Relaxed structures: P31c Ge3N4(10-10) on Pnma BaH2(100)

2 cells of Ge3N4(10-10) on 3 of BaH2(100), with [1-210] along [001]; the film is strained by +4.3% and −4.6% in the plane and +0.4% along its normal. The learned potential PET-MAD placed the film on the substrate, for up to three pairs of terminations. DFT then relaxed up to 6 Å on each side of the interface, with the rest of the substrate held and the rest of the film rigid, and the same atoms of each slab alone.

The interface (36 Ba, 72 Ge, 72 H and 96 N atoms), relaxed in r2SCAN+rVV10:
276
Lattice="0 7.8268 0 -12.382 0 0 0 0 53.76" pbc="T T F"
H -9.281 5.334 6.702
H -5.154 5.334 6.702
H -1.026 5.334 6.702
H -9.281 0.617 7.041
H -5.153 0.617 7.041
H -1.026 0.617 7.041
Ba -11.343 6.835 7.635
Ba -7.216 6.835 7.635
Ba -3.088 6.835 7.635
Ba -9.283 3.038 7.974
Ba -5.155 3.038 7.974
Ba -1.028 3.038 7.974
H -11.349 4.38 8.62
H -7.222 4.38 8.62
H -3.095 4.38 8.62
H -11.348 1.414 9.278
H -7.22 1.414 9.278
H -3.093 1.414 9.278
H -9.286 6.381 9.755
H -5.159 6.381 9.755
H -1.032 6.381 9.755
H -9.285 3.36 10.557
H -5.157 3.36 10.557
H -1.03 3.36 10.557
Ba -11.347 4.818 11.19
Ba -7.22 4.818 11.19
Ba -3.093 4.818 11.19
Ba -9.285 0.873 11.272
Ba -5.158 0.873 11.272
Ba -1.031 0.873 11.272
H -11.35 7.278 11.951
H -7.223 7.278 11.951
H -3.095 7.278 11.951
H -11.35 2.487 12.735
H -7.223 2.487 12.735
H -3.095 2.487 12.735
H -9.287 5.339 13.132
H -5.159 5.339 13.132
H -1.032 5.339 13.132
H -9.287 0.549 13.915
H -5.159 0.549 13.915
H -1.032 0.549 13.915
Ba -11.35 6.934 14.552
Ba -7.223 6.934 14.552
Ba -3.095 6.934 14.552
Ba -9.287 3.02 14.688
Ba -5.159 3.02 14.688
Ba -1.032 3.02 14.688
H -11.35 4.462 15.324
H -7.223 4.462 15.324
H -3.095 4.462 15.324
H -11.35 1.426 16.108
H -7.223 1.426 16.108
H -3.095 1.426 16.108
H -9.287 6.401 16.505
H -5.159 6.401 16.505
H -1.032 6.401 16.505
H -9.287 3.365 17.289
H -5.159 3.365 17.289
H -1.032 3.365 17.289
Ba -11.35 4.806 17.926
Ba -7.223 4.806 17.926
Ba -3.095 4.806 17.926
Ba -9.287 0.893 18.061
Ba -5.159 0.893 18.061
Ba -1.032 0.893 18.061
H -11.35 7.278 18.698
H -7.223 7.278 18.698
H -3.095 7.278 18.698
H -11.35 2.487 19.481
H -7.223 2.487 19.481
H -3.095 2.487 19.481
H -9.287 5.339 19.879
H -5.159 5.339 19.879
H -1.032 5.339 19.879
H -9.287 0.549 20.662
H -5.159 0.549 20.662
H -1.032 0.549 20.662
Ba -11.316 6.734 21.111
Ba -3.172 6.796 21.291
Ba -9.233 3.124 21.427
Ba -1.053 3.203 21.385
Ba -7.211 6.825 21.393
Ba -5.185 3.037 21.512
H -11.313 4.347 21.932
H -11.267 1.423 22.22
H -3.166 4.41 22.195
H -7.188 4.426 22.352
H -7.171 1.397 22.748
H -3.235 1.373 22.654
H -0.87 5.856 22.976
H -9.539 6.112 23.004
H -5.106 6.161 23.205
Ba -0.903 0.56 23.534
Ba -9.52 0.691 23.97
H -1.212 3.18 23.99
H -9.157 3.275 24.184
H -5.155 3.224 24.278
Ba -5.12 0.62 24.492
H -7.378 7.116 24.591
H -2.866 7.183 24.586
H -11.642 1.739 24.827
Ba -3.125 4.705 25.031
Ba -11.39 4.289 25.071
H -1.888 1.727 25.249
Ba -7.122 4.664 25.241
H -11.497 7.261 25.219
H -7.546 1.574 25.275
Ge -8.018 1.246 26.719
Ge -1.931 1.295 26.704
Ge -11.272 7.498 26.781
N -9.833 0.89 26.913
N -3.765 1.017 27.064
N -4.671 5.881 27.099
N -10.888 5.845 27.298
N -0.589 0.272 27.424
N -6.699 0.334 27.55
N -8.322 2.934 27.486
N -2.153 3.002 27.505
N -11.571 3.215 27.557
Ge -4.901 7.548 27.606
N -5.319 3.463 27.86
Ge -10.097 2.391 28.054
Ge -3.835 2.502 28.197
Ge -0.654 3.262 28.588
Ge -6.955 3.224 28.688
Ge -5.037 5.174 28.802
Ge -11.239 5.546 29.053
Ge -0.661 0.245 29.301
Ge -6.922 0.23 29.388
N -0.565 4.84 29.472
N -6.829 4.862 29.455
N -5.192 7.244 29.509
N -10.019 1.934 29.845
N -11.512 7.221 29.826
N -2.222 7.263 29.846
N -6.926 1.928 29.948
N -3.831 1.915 29.917
N -0.73 1.952 29.876
N -8.455 7.268 29.905
N -3.626 4.726 30.024
N -9.857 4.772 30.087
Ge -8.212 5.549 30.447
Ge -1.975 5.545 30.422
Ge -10.035 0.241 30.462
Ge -3.775 0.204 30.461
Ge -10.052 3.251 31.084
Ge -3.846 3.255 31.116
Ge -0.742 2.293 31.644
Ge -6.939 2.306 31.693
N -8.495 3.131 32.13
N -2.304 3.131 32.13
N -11.575 3.192 32.133
N -5.384 3.192 32.133
N -7.858 5.821 32.245
N -1.667 5.821 32.245
N -9.927 0.207 32.306
N -3.736 0.207 32.306
N -6.808 0.753 32.633
N -0.617 0.753 32.633
Ge -8.258 7.471 32.924
Ge -2.067 7.471 32.924
Ge -8.256 4.447 33.394
Ge -2.065 4.447 33.394
Ge -11.35 0.534 33.459
Ge -5.159 0.534 33.459
Ge -11.354 3.559 33.928
Ge -5.163 3.559 33.928
N -9.905 4.667 34.22
N -3.714 4.667 34.22
N -6.831 4.12 34.546
N -0.64 4.12 34.546
N -10.953 1.908 34.608
N -4.762 1.908 34.608
N -11.591 7.046 34.723
N -5.4 7.046 34.723
N -8.478 7.104 34.719
N -2.287 7.104 34.719
Ge -10.032 6.203 35.208
Ge -3.842 6.203 35.208
Ge -6.953 7.163 35.743
Ge -0.762 7.163 35.743
Ge -11.314 1.657 36.398
Ge -5.123 1.657 36.398
Ge -6.945 4.157 36.39
Ge -0.754 4.157 36.39
N -6.796 0.895 36.674
N -0.605 0.895 36.674
N -11.57 3.362 36.985
N -8.476 3.362 37.002
N -5.379 3.362 36.985
N -2.284 3.362 37.002
N -10.025 5.859 36.993
N -6.929 5.857 36.993
N -3.834 5.859 36.993
N -0.738 5.857 36.993
N -9.892 0.896 37.314
N -3.701 0.896 37.314
Ge -8.217 1.657 37.588
Ge -2.026 1.657 37.588
Ge -10.041 4.159 37.596
Ge -3.85 4.159 37.596
Ge -10.047 7.164 38.244
Ge -3.856 7.164 38.244
Ge -6.937 6.202 38.777
Ge -0.746 6.202 38.777
N -8.495 7.044 39.263
N -2.304 7.044 39.263
N -11.575 7.105 39.265
N -5.384 7.105 39.265
N -7.858 1.908 39.378
N -1.667 1.908 39.378
N -9.927 4.12 39.439
N -3.736 4.12 39.439
N -6.808 4.667 39.766
N -0.617 4.667 39.766
Ge -8.258 3.558 40.057
Ge -2.067 3.558 40.057
Ge -8.256 0.533 40.527
Ge -2.065 0.533 40.527
Ge -11.35 4.447 40.592
Ge -5.159 4.447 40.592
Ge -11.354 7.472 41.06
Ge -5.163 7.472 41.06
N -9.905 0.754 41.353
N -3.714 0.754 41.353
N -6.831 0.206 41.679
N -0.64 0.206 41.679
N -10.953 5.822 41.741
N -4.762 5.822 41.741
N -11.591 3.133 41.856
N -5.4 3.133 41.856
N -8.478 3.19 41.852
N -2.287 3.19 41.852
Ge -10.033 2.31 42.3
Ge -3.842 2.31 42.3
Ge -6.945 3.255 42.878
Ge -0.754 3.255 42.878
Ge -6.906 0.234 43.53
Ge -0.715 0.234 43.53
Ge -11.294 5.552 43.553
Ge -5.104 5.552 43.553
N -6.751 4.765 43.891
N -0.56 4.765 43.891
N -6.87 1.936 44.105
N -0.679 1.936 44.105
N -10.01 1.953 44.054
N -3.819 1.953 44.054
N -11.523 7.282 44.089
N -5.332 7.282 44.089
N -9.904 4.883 44.532
N -3.713 4.883 44.532
N -8.302 7.296 44.499
N -2.111 7.296 44.499
Ge -9.979 0.245 44.57
Ge -3.788 0.245 44.57
Ge -8.083 5.178 45.191
Ge -1.892 5.178 45.191
Ge -10.012 3.26 45.32
Ge -3.821 3.26 45.32
Ge -6.962 2.503 45.853
Ge -0.771 2.503 45.853
N -8.396 3.48 46.095
N -2.205 3.48 46.095
N -9.837 0.277 46.487
N -3.646 0.277 46.487
N -11.394 2.871 46.481
N -5.203 2.871 46.481
Ge -8.012 7.485 46.524
Ge -1.821 7.485 46.524
N -7.461 5.878 46.75
N -1.27 5.878 46.75
N -6.898 1.013 47.028
N -0.707 1.013 47.028
Ge -11.27 1.151 47.049
Ge -5.079 1.151 47.049

The strained slab of P31c Ge3N4(10-10) alone (72 Ge and 96 N atoms), relaxed in r2SCAN+rVV10:
168
Lattice="0 7.8268 0 -12.382 0 0 0 0 33.6" pbc="T T F"
N -9.969 0.969 6.931
N -3.777 0.967 6.926
Ge -8.161 1.122 6.867
Ge -1.976 1.119 6.876
N -10.551 5.826 7.159
N -4.355 5.824 7.153
N -6.725 0.236 7.42
N -0.539 0.232 7.415
Ge -11.097 7.44 7.378
Ge -4.904 7.436 7.375
N -8.291 2.837 7.458
N -2.1 2.835 7.454
N -11.482 3.464 7.822
N -5.287 3.461 7.819
Ge -10.053 2.475 8.062
Ge -3.861 2.472 8.06
Ge -6.898 3.232 8.594
Ge -0.71 3.23 8.594
Ge -11.168 5.164 8.741
Ge -4.976 5.164 8.736
Ge -6.88 0.213 9.332
Ge -0.686 0.209 9.328
N -6.794 4.843 9.406
N -0.605 4.841 9.403
N -11.386 7.261 9.421
N -5.2 7.262 9.418
N -9.974 1.907 9.815
N -3.783 1.905 9.813
N -8.418 7.25 9.844
N -2.227 7.25 9.84
N -6.914 1.919 9.865
N -0.723 1.915 9.863
N -9.834 4.736 10.035
N -3.644 4.732 10.032
Ge -9.992 0.205 10.392
Ge -3.805 0.203 10.39
Ge -8.186 5.519 10.373
Ge -1.997 5.518 10.372
Ge -10.039 3.227 11.044
Ge -3.849 3.224 11.043
Ge -6.937 2.277 11.617
Ge -0.746 2.277 11.616
N -8.496 3.101 12.071
N -2.305 3.101 12.071
N -11.575 3.162 12.073
N -5.385 3.162 12.073
N -9.928 0.177 12.247
N -3.737 0.177 12.247
N -7.859 5.791 12.185
N -1.667 5.791 12.185
N -6.809 0.723 12.573
N -0.618 0.723 12.573
Ge -8.259 7.441 12.864
Ge -2.068 7.441 12.864
Ge -8.257 4.417 13.334
Ge -2.066 4.417 13.334
Ge -11.351 0.504 13.4
Ge -5.16 0.504 13.4
Ge -11.355 3.529 13.868
Ge -5.164 3.529 13.868
N -9.906 4.637 14.161
N -3.715 4.637 14.161
N -10.954 1.878 14.548
N -4.763 1.878 14.548
N -6.832 4.09 14.487
N -0.641 4.09 14.487
N -11.592 7.016 14.664
N -5.401 7.016 14.664
N -8.479 7.074 14.659
N -2.288 7.074 14.659
Ge -10.033 6.173 15.149
Ge -3.842 6.173 15.149
Ge -6.953 7.133 15.684
Ge -0.762 7.133 15.684
Ge -11.314 1.627 16.339
Ge -5.123 1.627 16.339
Ge -6.945 4.127 16.33
Ge -0.754 4.127 16.33
N -6.796 0.865 16.614
N -0.606 0.865 16.614
N -11.57 3.332 16.925
N -8.476 3.332 16.943
N -5.379 3.332 16.925
N -2.285 3.332 16.943
N -10.025 5.829 16.934
N -6.93 5.827 16.933
N -3.834 5.829 16.934
N -0.739 5.827 16.933
N -9.892 0.866 17.254
N -3.701 0.866 17.254
Ge -8.217 1.627 17.528
Ge -2.026 1.627 17.528
Ge -10.042 4.129 17.537
Ge -3.851 4.129 17.537
Ge -10.048 7.134 18.184
Ge -3.857 7.134 18.184
Ge -6.938 6.172 18.718
Ge -0.747 6.172 18.718
N -8.496 7.014 19.204
N -2.305 7.014 19.204
N -11.575 7.075 19.206
N -5.385 7.075 19.206
N -7.859 1.878 19.318
N -1.667 1.878 19.318
N -9.928 4.09 19.38
N -3.737 4.09 19.38
N -6.809 4.636 19.706
N -0.618 4.636 19.706
Ge -8.259 3.528 19.997
Ge -2.068 3.528 19.997
Ge -8.257 0.503 20.467
Ge -2.066 0.503 20.467
Ge -11.351 4.417 20.533
Ge -5.16 4.417 20.533
Ge -11.355 7.442 21.001
Ge -5.164 7.442 21.001
N -9.906 0.724 21.293
N -3.715 0.724 21.293
N -6.832 0.176 21.619
N -0.641 0.176 21.619
N -10.954 5.792 21.681
N -4.763 5.792 21.681
N -11.592 3.103 21.797
N -5.401 3.103 21.797
N -8.479 3.16 21.792
N -2.288 3.16 21.792
Ge -10.033 2.28 22.24
Ge -3.842 2.28 22.24
Ge -6.945 3.225 22.819
Ge -0.754 3.225 22.819
Ge -6.907 0.204 23.471
Ge -0.716 0.204 23.471
Ge -11.295 5.522 23.493
Ge -5.104 5.522 23.493
N -6.752 4.735 23.831
N -0.561 4.735 23.831
N -10.01 1.923 23.994
N -6.87 1.906 24.045
N -3.819 1.923 23.994
N -0.679 1.906 24.045
N -11.524 7.252 24.029
N -5.333 7.252 24.029
N -8.302 7.266 24.44
N -2.111 7.266 24.44
Ge -9.98 0.215 24.51
Ge -3.789 0.215 24.51
N -9.905 4.853 24.472
N -3.714 4.853 24.472
Ge -8.083 5.148 25.131
Ge -1.892 5.148 25.131
Ge -10.012 3.231 25.26
Ge -3.821 3.231 25.26
Ge -6.962 2.473 25.793
Ge -0.771 2.473 25.793
N -8.397 3.45 26.036
N -2.206 3.45 26.036
N -9.837 0.247 26.427
N -3.646 0.247 26.427
N -11.395 2.841 26.421
N -5.204 2.841 26.421
Ge -8.012 7.455 26.465
Ge -1.821 7.455 26.465
N -7.462 5.848 26.691
N -1.271 5.848 26.691
N -6.898 0.983 26.968
N -0.707 0.983 26.968
Ge -11.271 1.121 26.99
Ge -5.08 1.121 26.99
